Relaxed structures from a DFT study of the intrinsic stacking fault on (111) in a random diamond-cubic Si0.667Ge0.333 alloy

They can include metastable forms and reference structures, such as a clean host or a free molecule. Learned potentials proposed many of the starting structures, and made any amorphous part.

The alloy (Ge48Si96), relaxed in r2SCAN:
144
Lattice="11.6964 -6.7529 0 0 13.5058 0 0 -2.251 19.1408" pbc="T T T"
Si 3.888 4.511 0.344
Ge 9.748 -5.677 0.434
Si 7.787 -2.272 0.378
Ge 3.9 -2.245 0.388
Si 1.954 1.147 0.392
Si 9.749 1.107 0.418
Ge 5.809 1.17 0.398
Si 0.043 4.488 0.417
Si 7.758 4.522 0.357
Si 1.974 7.881 0.38
Si 5.849 7.876 0.404
Ge 0.019 11.268 0.395
Ge 3.894 4.465 2.743
Si 9.762 -5.644 2.835
Si 3.858 -2.25 2.787
Ge 7.831 -2.267 2.766
Si 11.686 -2.285 2.779
Si 1.943 1.12 2.768
Si 5.816 1.149 2.79
Si 9.775 1.101 2.777
Ge 7.835 4.532 2.757
Si 11.689 4.518 2.794
Ge 1.943 7.908 2.77
Si 5.855 7.923 2.771
Si 1.928 -1.122 3.536
Ge 5.822 -1.116 3.542
Si 11.669 2.283 3.55
Si 3.913 9.026 3.546
Si 7.815 -4.531 3.58
Si 9.788 -1.131 3.57
Si 0.007 2.237 3.579
Si 3.88 2.22 3.585
Ge 7.806 2.231 3.586
Ge 1.923 5.607 3.611
Si 9.786 5.639 3.612
Ge 5.842 5.666 3.594
Si 7.84 -4.505 5.936
Si 9.795 -1.156 5.934
Ge 1.901 -1.126 5.933
Si 3.894 2.298 5.946
Ge 3.872 8.965 5.94
Ge 5.866 -1.104 5.968
Si 0.009 2.244 5.951
Ge 11.671 2.243 5.952
Si 7.803 2.303 5.984
Si 1.952 5.6 6.014
Si 5.824 5.62 5.99
Si 9.761 5.617 5.978
Ge 5.874 -3.405 6.742
Si 9.767 -3.39 6.73
Ge 3.876 0.045 6.748
Si 0.007 6.722 6.723
Si 1.936 10.128 6.746
Si 11.66 -6.73 6.77
Ge 7.872 0.035 6.759
Si 1.944 3.358 6.756
Si 5.842 3.387 6.751
Si 9.73 3.4 6.787
Si 3.89 6.71 6.784
Ge 7.796 6.751 6.771
Si 11.679 -6.735 9.14
Si 9.753 -3.43 9.099
Si 7.843 0.026 9.149
Ge 11.659 0.008 9.111
Si 1.984 3.341 9.118
Si 5.857 3.417 9.118
Si 3.929 6.722 9.147
Ge 1.935 10.168 9.143
Ge 5.829 -3.407 9.171
Ge 3.868 0.003 9.176
Si 9.731 3.398 9.155
Si 7.805 6.754 9.177
Si 9.742 -5.637 9.944
Ge 7.838 -2.241 9.924
Ge 5.881 1.156 9.923
Ge 0.009 4.452 9.902
Si 3.902 4.483 9.9
Si 7.79 4.516 9.927
Si 11.655 4.541 9.934
Si 3.897 -2.245 9.981
Si 1.909 1.135 9.969
Si 9.733 1.163 9.962
Si 5.855 7.834 9.969
Ge 1.97 7.859 9.956
Si 9.755 -5.635 12.335
Si 9.751 1.116 12.343
Ge 3.868 4.477 12.321
Si 7.798 4.539 12.305
Si 11.69 4.55 12.309
Si 5.863 7.894 12.346
Ge 7.807 -2.259 12.379
Si 3.918 -2.24 12.353
Si 1.937 1.11 12.355
Ge 5.863 1.096 12.377
Ge 0 4.482 12.361
Si 1.915 7.875 12.365
Si 11.694 -6.749 13.14
Si 9.748 -3.419 13.136
Ge 9.75 3.398 13.124
Si 7.803 6.762 13.097
Ge 1.936 10.15 13.116
Si 5.827 -3.381 13.16
Si 3.873 -0.015 13.165
Si 7.838 0.002 13.179
Si 11.684 0.011 13.15
Si 1.943 3.327 13.174
Ge 5.882 3.399 13.18
Ge 3.891 6.778 13.161
Ge 9.742 -3.356 15.535
Si 5.834 -3.334 15.546
Si 0.044 -0.014 15.526
Si 11.669 -0.027 15.53
Ge 7.791 6.713 15.514
Si 3.901 0.022 15.555
Si 7.792 0.007 15.554
Si 1.936 3.349 15.553
Si 5.869 3.359 15.588
Ge 9.75 3.368 15.593
Si 3.89 6.746 15.565
Ge 1.954 10.168 15.576
Ge 9.785 -5.655 16.339
Si 7.772 -2.227 16.322
Si 5.852 1.125 16.338
Si 9.743 1.077 16.333
Si 0.02 4.502 16.323
Si 3.92 -2.204 16.36
Si 1.953 1.119 16.351
Ge 3.9 4.488 16.369
Si 7.772 4.477 16.385
Ge 1.926 7.85 16.361
Ge 5.826 7.906 16.366
Si 0.003 11.293 16.378
Ge 7.797 -2.262 18.725
Si 3.87 -2.225 18.72
Si 1.955 1.124 18.724
Ge 9.714 1.107 18.727
Si 5.829 1.169 18.704
Ge 0.016 4.497 18.73
Si 7.768 4.498 18.741
Si 0.035 11.28 18.733
Ge 9.767 -5.626 18.771
Si 3.904 4.51 18.773
Si 1.955 7.845 18.75
Si 5.867 7.857 18.762

The alloy (Ge48Si96), relaxed in r2SCAN:
144
Lattice="11.6964 -6.7529 0 0 13.5058 0 1.9494 1.1255 19.1408" pbc="T T T"
Si 3.888 4.51 0.347
Si 7.785 -2.273 0.375
Si 1.953 1.147 0.39
Si 9.751 1.108 0.423
Ge 5.808 1.168 0.4
Si 0.042 4.488 0.417
Si 7.76 4.518 0.364
Ge 11.712 4.51 0.394
Ge 9.744 7.83 0.427
Si 1.975 7.879 0.378
Si 5.848 7.875 0.403
Ge 3.897 11.26 0.386
Ge 3.894 4.463 2.745
Ge 7.831 -2.269 2.766
Si 11.686 -2.286 2.779
Si 1.943 1.12 2.767
Si 5.816 1.147 2.793
Si 9.775 1.101 2.779
Ge 7.837 4.53 2.76
Si 11.687 4.516 2.794
Ge 1.943 7.908 2.768
Si 5.855 7.923 2.769
Si 9.76 7.864 2.831
Si 3.857 11.256 2.786
Ge 5.823 -1.117 3.544
Si 3.914 9.027 3.545
Si 1.927 12.385 3.535
Si 11.704 -4.516 3.58
Si 9.789 -1.13 3.569
Si 3.881 2.22 3.587
Ge 7.806 2.23 3.587
Si 11.669 2.282 3.55
Ge 1.923 5.609 3.608
Si 9.787 5.642 3.61
Ge 5.843 5.667 3.59
Si 7.814 8.975 3.583
Si 9.797 -1.152 5.933
Si 3.896 2.299 5.949
Ge 3.874 8.967 5.939
Si 7.84 9 5.941
Ge 1.903 12.382 5.933
Si 11.708 -4.51 5.956
Ge 5.868 -1.105 5.972
Ge 11.67 2.243 5.951
Si 7.804 2.305 5.984
Si 1.951 5.604 6.009
Si 5.824 5.622 5.984
Si 9.761 5.619 5.976
Si 9.768 -3.387 6.726
Si 11.704 -0.029 6.729
Si 5.844 3.391 6.747
Si 1.933 10.127 6.737
Ge 3.879 0.045 6.754
Ge 7.874 0.037 6.758
Si 1.947 3.363 6.753
Si 9.729 3.403 6.784
Si 3.889 6.709 6.774
Ge 7.793 6.747 6.775
Si 11.66 6.771 6.775
Ge 5.875 10.099 6.753
Si 9.752 -3.427 9.092
Si 7.845 0.03 9.146
Ge 11.663 0.01 9.122
Si 1.988 3.349 9.114
Si 5.861 3.422 9.114
Si 3.929 6.719 9.135
Si 11.674 6.762 9.147
Ge 1.927 10.162 9.129
Ge 3.869 0.003 9.185
Si 9.729 3.398 9.151
Si 7.8 6.744 9.183
Ge 5.826 10.094 9.186
Ge 11.706 -2.302 9.906
Ge 7.841 -2.236 9.922
Si 1.904 1.143 9.95
Ge 5.887 1.166 9.92
Si 3.909 4.486 9.906
Si 7.793 4.508 9.946
Si 11.653 4.526 9.946
Si 9.733 7.872 9.928
Si 9.732 1.17 9.963
Si 5.848 7.82 9.971
Ge 1.982 7.861 9.957
Si 3.88 11.251 9.976
Si 9.761 1.147 12.346
Si 1.931 1.156 12.322
Ge 3.911 4.5 12.334
Si 7.81 4.476 12.336
Si 11.68 4.476 12.33
Si 5.809 7.843 12.348
Si 9.735 7.896 12.306
Si 3.846 11.232 12.343
Ge 11.709 -2.257 12.368
Ge 7.828 -2.232 12.376
Ge 5.897 1.151 12.374
Si 1.952 7.881 12.371
Si 9.757 -3.414 13.138
Ge 3.872 -0.004 13.125
Si 11.699 0.033 13.109
Si 9.746 3.377 13.142
Ge 7.796 6.744 13.149
Ge 11.684 6.753 13.125
Si 1.918 10.119 13.137
Si 7.852 0.03 13.187
Si 1.97 3.352 13.165
Si 5.884 3.408 13.182
Si 3.878 6.763 13.167
Ge 5.811 10.11 13.15
Ge 9.742 -3.428 15.54
Ge 11.688 0.036 15.52
Si 2.004 3.358 15.54
Si 9.731 3.384 15.531
Si 3.88 6.734 15.548
Si 1.919 10.103 15.522
Ge 3.905 0.035 15.581
Si 7.801 0.052 15.563
Si 5.863 3.41 15.566
Si 7.814 6.727 15.57
Ge 11.698 6.74 15.594
Si 5.833 10.12 15.559
Ge 11.739 -2.27 16.329
Si 9.729 1.161 16.334
Si 11.686 4.448 16.322
Si 7.807 4.505 16.348
Si 1.966 7.883 16.324
Ge 7.772 -2.224 16.361
Si 1.953 1.158 16.385
Si 5.874 1.176 16.356
Si 3.908 4.503 16.35
Si 9.716 7.841 16.388
Ge 5.85 7.863 16.366
Ge 3.872 11.224 16.362
Si 1.982 1.147 18.738
Ge 9.75 1.119 18.733
Si 5.819 1.151 18.717
Si 3.906 4.504 18.723
Si 7.782 4.545 18.712
Ge 11.66 4.479 18.72
Ge 1.964 7.873 18.731
Si 9.714 7.866 18.743
Si 3.902 11.219 18.75
Si 7.813 -2.273 18.759
Ge 11.718 -2.244 18.763
Si 5.855 7.884 18.77

The alloy (Ge48Si96), relaxed in r2SCAN:
144
Lattice="11.6964 -6.7529 0 0 13.5058 0 -1.9494 1.1255 19.1403" pbc="T T T"
Si 3.89 4.512 0.345
Si 7.786 -2.273 0.374
Ge 3.899 -2.248 0.392
Si 1.955 1.147 0.391
Si 9.749 1.107 0.419
Ge 5.81 1.167 0.399
Si 0.043 4.486 0.414
Si 7.762 4.52 0.36
Ge 9.748 7.829 0.429
Si 1.978 7.881 0.384
Si 5.85 7.875 0.402
Ge 0.02 11.262 0.399
Ge 3.895 4.465 2.743
Ge 7.831 -2.269 2.765
Si 1.943 1.12 2.768
Si 5.817 1.148 2.791
Si 9.774 1.101 2.776
Si -0.011 4.466 2.778
Ge 7.838 4.531 2.759
Ge 1.945 7.908 2.772
Si 5.856 7.923 2.769
Si 9.762 7.863 2.831
Si -0.007 11.268 2.797
Si 3.857 11.255 2.791
Ge 5.823 -1.115 3.542
Si 3.914 9.027 3.549
Si 1.926 12.385 3.538
Si 9.787 -1.13 3.567
Si 0.007 2.236 3.579
Si 3.88 2.222 3.585
Ge 7.805 2.23 3.586
Ge 1.922 5.608 3.607
Si 9.787 5.642 3.611
Ge 5.842 5.668 3.591
Si -0.028 9.035 3.553
Si 7.814 8.975 3.581
Si 7.839 -4.505 5.939
Si 9.793 -1.152 5.931
Si 3.893 2.301 5.946
Ge 3.872 8.967 5.944
Ge 1.899 12.381 5.936
Ge 5.867 -1.102 5.968
Si 0.01 2.243 5.954
Si 7.802 2.303 5.984
Si 1.949 5.602 6.009
Si 5.822 5.622 5.986
Si 9.762 5.62 5.978
Ge -0.027 8.996 5.954
Si 9.769 -3.386 6.723
Ge 3.876 0.046 6.746
Si 5.843 3.39 6.746
Si 0.007 6.721 6.725
Si 1.934 10.128 6.748
Ge 5.875 10.103 6.745
Si -0.036 0.021 6.779
Ge 7.872 0.036 6.764
Si 1.944 3.361 6.756
Si 9.727 3.402 6.782
Si 3.887 6.709 6.779
Ge 7.795 6.747 6.773
Si 9.756 -3.426 9.088
Si 1.985 3.346 9.119
Si 5.859 3.419 9.113
Si 9.728 3.397 9.148
Si 3.925 6.718 9.14
Ge -0.034 6.759 9.114
Ge 1.93 10.164 9.145
Si -0.018 0.015 9.153
Ge 3.868 0.004 9.173
Si 7.845 0.028 9.157
Si 7.804 6.747 9.181
Ge 5.828 10.101 9.175
Ge 7.846 -2.245 9.925
Ge 5.878 1.162 9.921
Ge 0.008 4.452 9.911
Si 3.907 4.482 9.902
Si 7.791 4.507 9.942
Si 9.736 7.878 9.93
Si -0.048 11.283 9.943
Si 3.889 -2.243 9.98
Si 1.914 1.141 9.964
Si 9.739 1.168 9.96
Si 5.85 7.827 9.953
Ge 1.973 7.856 9.962
Si 9.745 -5.597 12.31
Si 1.966 1.133 12.344
Si 9.76 1.139 12.342
Ge 3.907 4.468 12.326
Si 7.798 4.478 12.33
Si 5.833 7.898 12.322
Si -0.044 11.247 12.323
Ge 7.818 -2.254 12.382
Si 3.902 -2.233 12.352
Ge 5.861 1.131 12.377
Ge 0.009 4.488 12.374
Si 1.918 7.865 12.374
Ge -0.009 0.006 13.117
Si 7.84 0.02 13.133
Si 9.734 3.373 13.136
Ge 7.796 6.759 13.121
Ge 1.929 10.137 13.141
Si 5.823 10.122 13.108
Si 9.76 -3.412 13.178
Si 3.881 -0.003 13.158
Si 1.963 3.342 13.182
Si 5.878 3.391 13.168
Si -0.013 6.769 13.161
Ge 3.893 6.77 13.171
Si 9.797 -3.402 15.549
Si 3.886 0.046 15.545
Ge 7.802 0.037 15.534
Si 5.838 3.389 15.546
Si 9.721 3.351 15.522
Si -0.02 6.736 15.546
Ge 5.834 10.086 15.521
Ge 0.007 0.035 15.577
Si 1.963 3.394 15.566
Si 3.914 6.727 15.583
Ge 7.803 6.74 15.591
Si 1.934 10.127 15.552
Ge 7.835 -2.273 16.327
Si 9.77 1.134 16.334
Si 5.824 1.155 16.318
Si 0.01 4.5 16.345
Si 3.905 4.501 16.348
Si 7.794 4.451 16.328
Si 9.751 -5.599 16.388
Ge 3.87 -2.222 16.363
Si 1.973 1.168 16.366
Si 5.82 7.847 16.381
Ge 1.948 7.868 16.364
Ge -0.025 11.226 16.36
Si 9.782 -5.609 18.74
Si 1.921 1.148 18.724
Ge 5.848 1.115 18.722
Ge 9.765 1.123 18.737
Si 0.009 4.504 18.72
Si 3.882 4.544 18.711
Ge 7.765 4.481 18.724
Si 5.818 7.87 18.738
Ge 7.817 -2.247 18.761
Si 1.956 7.887 18.769
Si 0.006 11.219 18.75
Si 3.914 11.233 18.759

The alloy (Ge48Si96), relaxed in r2SCAN:
144
Lattice="11.6964 -6.7529 0 0 13.5058 0 1.9494 1.1255 19.14" pbc="T T T"
Si 7.786 -2.272 0.379
Si 11.736 -2.266 0.424
Si 1.95 1.143 0.394
Si 9.752 1.111 0.433
Ge 5.801 1.164 0.401
Si 3.883 4.51 0.364
Si 7.759 4.523 0.366
Ge 11.719 4.51 0.402
Ge 9.751 7.83 0.433
Si 1.975 7.88 0.378
Si 5.855 7.875 0.402
Ge 3.903 11.261 0.402
Ge 7.831 -2.268 2.771
Si 11.684 -2.285 2.787
Si 1.94 1.117 2.771
Si 5.811 1.143 2.795
Si 9.775 1.103 2.787
Ge 3.89 4.464 2.759
Ge 7.835 4.533 2.764
Si 11.69 4.516 2.801
Ge 1.941 7.907 2.769
Si 5.858 7.921 2.77
Si 9.764 7.864 2.834
Si 3.86 11.256 2.799
Si 3.914 9.023 3.544
Si 1.928 12.383 3.544
Si 11.703 -4.517 3.585
Ge 5.823 -1.117 3.555
Si 9.786 -1.129 3.576
Si 3.877 2.217 3.591
Ge 7.801 2.23 3.586
Si 11.67 2.282 3.559
Ge 1.919 5.611 3.617
Si 9.787 5.642 3.613
Ge 5.841 5.667 3.599
Si 7.816 8.974 3.584
Si 9.793 -1.152 5.94
Ge 3.874 8.964 5.939
Si 7.841 8.998 5.942
Ge 1.903 12.38 5.942
Si 11.705 -4.511 5.959
Ge 5.867 -1.104 5.982
Ge 11.673 2.243 5.96
Si 3.892 2.296 5.952
Si 7.8 2.303 5.984
Si 1.948 5.605 6.018
Si 5.824 5.621 5.994
Si 9.763 5.619 5.979
Si 9.768 -3.386 6.731
Si 11.701 -0.03 6.737
Si 1.94 10.126 6.749
Ge 5.876 10.097 6.749
Ge 3.876 0.045 6.764
Ge 7.872 0.039 6.77
Si 1.943 3.362 6.756
Si 5.841 3.388 6.75
Si 9.728 3.402 6.781
Si 3.89 6.711 6.784
Ge 7.799 6.747 6.781
Si 11.662 6.772 6.781
Si 9.754 -3.424 9.098
Ge 11.659 0.01 9.129
Si 1.981 3.349 9.116
Si 5.856 3.417 9.116
Si 9.729 3.398 9.147
Si 3.93 6.721 9.147
Ge 1.941 10.162 9.145
Ge 3.867 0.005 9.196
Si 7.842 0.033 9.161
Si 7.81 6.745 9.191
Si 11.68 6.765 9.154
Ge 5.833 10.093 9.179
Ge 11.703 -2.299 9.914
Ge 7.838 -2.239 9.922
Ge 5.878 1.164 9.934
Si 3.902 4.484 9.898
Si 7.791 4.502 9.937
Si 11.658 4.523 9.933
Si 9.744 7.876 9.935
Si 1.906 1.148 9.963
Si 9.731 1.175 9.965
Si 5.859 7.823 9.967
Ge 1.975 7.857 9.959
Si 3.9 11.255 9.981
Si 9.747 1.149 12.331
Si 1.922 1.159 12.324
Ge 3.87 4.49 12.303
Si 7.799 4.462 12.302
Si 11.695 4.468 12.29
Si 5.878 7.87 12.322
Si 9.759 7.901 12.299
Si 3.921 11.264 12.33
Ge 11.691 -2.256 12.362
Ge 7.803 -2.245 12.361
Ge 5.849 1.141 12.377
Si 1.93 7.869 12.352
Si 9.747 -1.077 13.111
Si 11.694 2.249 13.115
Ge 5.875 5.616 13.145
Ge 9.747 5.623 13.076
Si 1.95 5.652 13.143
Ge 3.908 8.996 13.132
Si 7.816 8.976 13.093
Ge 1.94 12.386 13.082
Si 11.682 -4.528 13.156
Si 5.829 -1.131 13.153
Si 3.854 2.245 13.152
Si 7.826 2.266 13.163
Si 11.706 -4.533 15.536
Si 5.832 -1.089 15.528
Ge 9.762 -1.063 15.512
Si 3.883 2.259 15.535
Si 7.792 2.264 15.548
Si 11.701 2.251 15.504
Si 2 5.641 15.516
Ge 9.733 5.616 15.543
Si 3.878 8.978 15.545
Ge 7.822 8.979 15.506
Ge 1.917 12.397 15.544
Si 5.84 5.574 15.563
Ge 11.742 -2.257 16.305
Ge 7.78 -2.224 16.346
Si 5.834 1.145 16.32
Si 1.954 1.155 16.35
Si 9.753 1.188 16.319
Si 3.896 4.49 16.338
Si 11.686 4.462 16.317
Si 1.936 7.871 16.303
Ge 3.912 11.237 16.349
Si 7.769 4.487 16.351
Ge 5.827 7.837 16.362
Si 9.78 7.881 16.358
Si 1.982 1.143 18.727
Si 5.81 1.145 18.708
Ge 9.753 1.122 18.735
Si 3.903 4.501 18.729
Si 7.773 4.545 18.725
Ge 11.662 4.483 18.728
Ge 1.96 7.871 18.73
Si 9.725 7.872 18.734
Si 7.814 -2.272 18.76
Ge 11.717 -2.245 18.76
Si 5.857 7.883 18.779
Si 3.914 11.224 18.754

The alloy (Ge48Si96), relaxed in r2SCAN:
144
Lattice="11.6964 -6.7529 0 0 13.5058 0 -1.9494 1.1255 19.1396" pbc="T T T"
Si 7.786 -2.27 0.391
Ge 3.904 -2.248 0.397
Si 1.949 1.144 0.403
Si 9.746 1.111 0.425
Ge 5.808 1.166 0.398
Si 0.04 4.488 0.415
Si 3.887 4.513 0.356
Si 7.754 4.521 0.373
Ge 9.748 7.828 0.423
Si 1.979 7.881 0.386
Si 5.852 7.87 0.407
Ge 0.021 11.261 0.405
Ge 7.831 -2.266 2.779
Si 1.941 1.118 2.777
Si 5.817 1.146 2.793
Si 9.773 1.103 2.782
Si -0.012 4.467 2.781
Ge 3.895 4.467 2.754
Ge 7.833 4.532 2.769
Ge 1.945 7.907 2.775
Si 5.857 7.918 2.773
Si 9.763 7.863 2.828
Si -0.006 11.267 2.802
Si 3.861 11.254 2.796
Si 1.93 12.382 3.544
Ge 5.823 -1.114 3.554
Si 9.789 -1.128 3.576
Si 0.006 2.236 3.583
Si 3.881 2.219 3.588
Ge 7.804 2.23 3.592
Ge 1.921 5.608 3.614
Si 9.788 5.642 3.612
Ge 5.842 5.667 3.605
Si -0.026 9.033 3.556
Si 3.917 9.024 3.55
Si 7.817 8.973 3.583
Si 7.841 -4.508 5.94
Si 9.795 -1.151 5.94
Si 3.894 2.298 5.949
Ge 3.876 8.964 5.945
Ge 1.903 12.378 5.943
Ge 5.865 -1.102 5.98
Si 0.009 2.242 5.957
Si 7.802 2.303 5.989
Si 1.949 5.604 6.015
Si 5.824 5.622 5.999
Si 9.764 5.619 5.979
Ge -0.024 8.995 5.958
Si 9.767 -3.387 6.728
Si 0.006 6.724 6.735
Ge 5.877 10.1 6.748
Ge 3.874 0.047 6.762
Ge 7.87 0.038 6.77
Si 1.943 3.361 6.752
Si 5.84 3.388 6.753
Si 9.728 3.403 6.783
Si 3.888 6.71 6.787
Ge 7.799 6.748 6.782
Si 1.938 10.124 6.751
Si -0.035 13.525 6.782
Si 9.752 -3.424 9.094
Si 1.981 3.349 9.112
Si 5.853 3.419 9.119
Si 9.729 3.398 9.15
Si 3.927 6.721 9.15
Ge -0.037 6.764 9.126
Ge 1.937 10.158 9.148
Si -0.018 0.012 9.156
Ge 3.863 0.006 9.194
Si 7.84 0.031 9.162
Si 7.81 6.746 9.19
Ge 5.833 10.095 9.178
Ge 7.84 -2.24 9.926
Ge 5.875 1.164 9.93
Ge 0.007 4.453 9.904
Si 3.899 4.484 9.904
Si 7.79 4.504 9.936
Si 9.744 7.879 9.937
Si -0.039 11.277 9.94
Si 3.898 -2.251 9.976
Si 1.904 1.149 9.965
Si 9.732 1.172 9.961
Si 5.859 7.824 9.96
Ge 1.975 7.854 9.97
Si 9.759 -5.602 12.303
Si 3.922 -2.243 12.324
Si 9.752 1.144 12.325
Si 1.921 1.164 12.327
Ge -0.004 4.497 12.348
Ge 3.864 4.492 12.311
Si 7.798 4.465 12.3
Si 5.878 7.872 12.312
Si 0.001 11.223 12.298
Ge 7.808 -2.249 12.366
Ge 5.848 1.142 12.369
Si 1.93 7.865 12.367
Ge 1.946 -1.117 13.081
Si 5.829 -1.131 13.14
Si 9.756 -1.082 13.113
Si 7.83 2.263 13.144
Ge 5.872 5.622 13.141
Ge 9.747 5.627 13.077
Si -0.004 9.001 13.119
Ge 3.913 8.997 13.134
Si 7.812 8.97 13.101
Si -0.015 2.234 13.159
Si 3.855 2.245 13.157
Si 1.938 5.645 13.16
Ge 1.952 -1.092 15.541
Si 5.844 -1.085 15.509
Ge 9.797 -1.091 15.516
Si 0 2.254 15.541
Si 3.888 2.261 15.542
Si 7.795 2.261 15.522
Si 1.961 5.588 15.538
Ge 9.702 5.64 15.541
Si -0.019 8.987 15.503
Si 3.928 8.977 15.548
Ge 7.793 8.962 15.519
Si 5.827 5.611 15.56
Ge 7.788 -2.227 16.307
Si 5.846 1.144 16.289
Si 1.945 1.171 16.349
Si 9.741 1.166 16.318
Si 0.031 4.486 16.341
Si 3.898 4.495 16.329
Si 7.75 4.484 16.318
Ge 1.946 7.863 16.34
Si 9.775 -5.61 16.359
Ge 3.939 -2.266 16.357
Si 5.83 7.84 16.352
Ge -0.014 11.223 16.351
Si 9.784 -5.612 18.732
Si 1.913 1.149 18.726
Ge 5.851 1.113 18.716
Ge 9.763 1.127 18.737
Si 0.01 4.5 18.729
Si 3.876 4.546 18.711
Ge 7.757 4.489 18.73
Si 5.819 7.865 18.732
Ge 7.812 -2.243 18.76
Si 1.956 7.886 18.765
Si 0.011 11.22 18.754
Si 3.924 11.229 18.77

The alloy (Ge48Si96), relaxed in r2SCAN:
144
Lattice="11.6964 -6.7529 0 0 13.5058 0 0 -2.251 19.1396" pbc="T T T"
Ge 3.9 -2.252 0.403
Si 7.785 -2.273 0.39
Si 1.949 1.141 0.391
Si 9.75 1.115 0.411
Ge 5.806 1.17 0.399
Si 0.042 4.489 0.435
Si 3.889 4.514 0.356
Si 7.754 4.522 0.37
Ge 9.749 7.824 0.424
Si 1.977 7.883 0.373
Si 5.851 7.869 0.411
Ge 0.022 11.261 0.416
Si 9.763 -5.644 2.829
Si 3.858 -2.253 2.801
Ge 7.83 -2.267 2.778
Si 11.685 -2.283 2.793
Si 1.939 1.118 2.769
Si 5.815 1.149 2.792
Si 9.775 1.106 2.772
Ge 3.896 4.468 2.754
Ge 7.833 4.533 2.767
Si 11.691 4.514 2.81
Ge 1.944 7.91 2.765
Si 5.856 7.918 2.776
Si 1.929 -1.121 3.547
Si 3.915 9.023 3.55
Si 7.816 -4.533 3.583
Ge 5.821 -1.113 3.551
Si 9.787 -1.123 3.575
Si 0.006 2.236 3.584
Si 3.878 2.22 3.586
Ge 7.804 2.231 3.587
Si 11.671 2.28 3.555
Ge 1.923 5.613 3.615
Si 9.786 5.642 3.615
Ge 5.842 5.668 3.608
Si 7.841 -4.509 5.94
Ge 1.903 -1.125 5.944
Si 9.794 -1.148 5.94
Si 3.892 2.298 5.948
Ge 3.874 8.963 5.943
Ge 5.866 -1.102 5.977
Si 0.008 2.242 5.958
Ge 11.674 2.242 5.957
Si 7.801 2.305 5.985
Si 1.95 5.606 6.017
Si 5.824 5.622 6.002
Si 9.762 5.619 5.981
Ge 5.876 -3.408 6.745
Si 9.767 -3.387 6.728
Si 0.007 6.724 6.737
Si 1.939 10.124 6.749
Si 11.66 -6.735 6.782
Ge 3.877 0.046 6.761
Ge 7.871 0.039 6.768
Si 1.943 3.361 6.753
Si 5.84 3.386 6.753
Si 9.729 3.399 6.782
Si 3.888 6.71 6.792
Ge 7.799 6.747 6.786
Si 9.752 -3.426 9.095
Ge 11.66 0.012 9.128
Si 1.981 3.347 9.114
Si 5.854 3.414 9.12
Si 9.731 3.395 9.147
Ge 1.94 10.158 9.145
Si 11.678 -6.743 9.156
Ge 5.833 -3.413 9.175
Ge 3.867 0.003 9.19
Si 7.842 0.033 9.158
Si 3.927 6.719 9.155
Si 7.81 6.745 9.195
Si 9.744 -5.63 9.944
Ge 7.837 -2.237 9.917
Ge 5.878 1.159 9.934
Ge 0.005 4.454 9.902
Si 3.9 4.481 9.906
Si 7.792 4.501 9.933
Si 11.66 4.522 9.933
Si 3.901 -2.251 9.975
Si 1.906 1.144 9.96
Si 9.732 1.172 9.968
Si 5.857 7.825 9.966
Ge 1.975 7.858 9.973
Si 9.761 -5.604 12.311
Ge 11.689 -2.253 12.344
Si 3.921 -2.24 12.325
Si 9.748 1.147 12.335
Si 1.925 1.156 12.319
Ge 3.868 4.489 12.315
Si 7.801 4.46 12.295
Si 5.876 7.877 12.32
Si 0.002 11.22 12.288
Ge 7.802 -2.242 12.353
Ge 5.849 1.135 12.376
Si 1.928 7.873 12.37
Si 7.812 -4.523 13.089
Si 11.693 -4.518 13.145
Ge 1.943 -1.122 13.084
Si 9.748 -1.083 13.114
Si 11.688 2.255 13.127
Si 1.939 5.649 13.146
Ge 5.881 5.62 13.134
Ge 9.75 5.616 13.076
Ge 3.91 9.006 13.142
Si 5.827 -1.135 13.16
Si 3.855 2.237 13.153
Si 7.824 2.264 13.155
Ge 7.798 -4.471 15.498
Ge 1.948 -1.128 15.55
Si 5.836 -1.119 15.544
Ge 9.754 -1.102 15.52
Si 3.893 2.216 15.534
Si 0.05 2.265 15.519
Si 7.785 2.256 15.536
Si 11.663 2.269 15.517
Si 1.938 5.615 15.518
Si 5.866 5.6 15.545
Ge 9.742 5.588 15.541
Si 3.895 9.026 15.559
Ge 9.793 -5.608 16.329
Si 7.778 -2.217 16.31
Si 5.845 1.125 16.315
Si 9.734 1.164 16.311
Si 0.021 4.492 16.306
Ge 3.898 4.485 16.341
Ge 1.926 7.88 16.329
Si 3.92 -2.254 16.352
Si 1.956 1.143 16.353
Si 7.769 4.478 16.355
Ge 5.832 7.856 16.36
Si 0.004 11.223 16.354
Ge 7.797 -2.263 18.727
Si 3.867 -2.236 18.728
Si 1.955 1.129 18.738
Ge 9.713 1.124 18.724
Si 5.827 1.172 18.702
Ge 0.017 4.492 18.729
Si 7.766 4.49 18.734
Si 1.955 7.85 18.742
Si 0.034 11.26 18.729
Ge 9.769 -5.618 18.776
Si 3.907 4.509 18.765
Si 5.867 7.85 18.772
